Relaxed surfaces of Mo15S19 (P63/m)

Miller indices refer to the conventional cell with roughly a = 9.2 Å, c = 19.0 Å. A slab's termination, or an adsorbate's site, needn't be the most stable one. Unless it was free, the lattice is the bulk crystal's, which may come from another functional.

A (10-10) slab (30 Mo and 38 S atoms), relaxed in RPBE with the first 50 atoms held:
68
Lattice="9.4067 0 0 0 19.2723 0 0 0 25.0954" pbc="T T F"
S 8.21 14.454 6.014
S 1.526 12.338 6.238
S 1.526 16.571 6.238
Mo 8.759 12.255 7.248
Mo 0.993 14.454 7.23
Mo 8.759 16.653 7.248
S 6.536 12.365 8.277
S 6.536 16.543 8.277
S 0.008 10.312 8.473
Mo 7.87 14.454 8.481
S 0.008 18.597 8.473
Mo 1.646 12.128 8.671
Mo 1.646 16.78 8.671
S 3.489 10.57 8.807
S 2.876 14.454 8.793
S 3.489 18.339 8.807
S 6.357 0.928 9.005
S 6.357 8.708 9.005
Mo 8.52 12.165 9.799
Mo 8.52 16.743 9.799
Mo 4.107 1.106 9.986
Mo 4.107 8.53 9.986
Mo 0.724 14.454 9.982
Mo 5.618 10.78 10.06
Mo 5.618 18.128 10.06
S 7.846 14.454 10.931
S 1.858 0.983 11.039
S 1.858 8.654 11.039
S 1.148 12.362 11.076
S 1.148 16.546 11.076
Mo 3.05 10.855 11.192
Mo 3.05 18.053 11.192
S 4.789 3.025 11.278
S 4.789 6.611 11.278
S 4.618 12.661 11.317
S 4.618 16.247 11.317
Mo 6.356 1.219 11.403
Mo 6.356 8.417 11.403
S 8.259 2.726 11.519
S 8.259 6.91 11.519
S 7.548 10.619 11.556
S 7.548 18.29 11.556
S 1.561 4.818 11.665
Mo 3.788 1.144 12.536
Mo 3.788 8.492 12.536
Mo 8.683 4.818 12.614
Mo 5.3 10.742 12.609
Mo 5.3 18.166 12.609
Mo 0.886 2.529 12.796
Mo 0.886 7.107 12.796
S 3.052 10.566 13.59
S 3.051 18.343 13.59
S 5.917 0.931 13.788
S 6.53 4.819 13.806
S 5.917 8.705 13.788
Mo 7.759 2.492 13.923
Mo 7.76 7.144 13.925
S 9.399 0.675 14.121
Mo 1.536 4.818 14.113
S 9.397 8.959 14.121
S 2.871 2.728 14.319
S 2.871 6.908 14.317
Mo 0.647 2.618 15.348
Mo 0.647 7.015 15.348
Mo 8.413 4.814 15.365
S 7.881 2.697 16.356
S 7.877 6.931 16.356
S 1.199 4.818 16.578
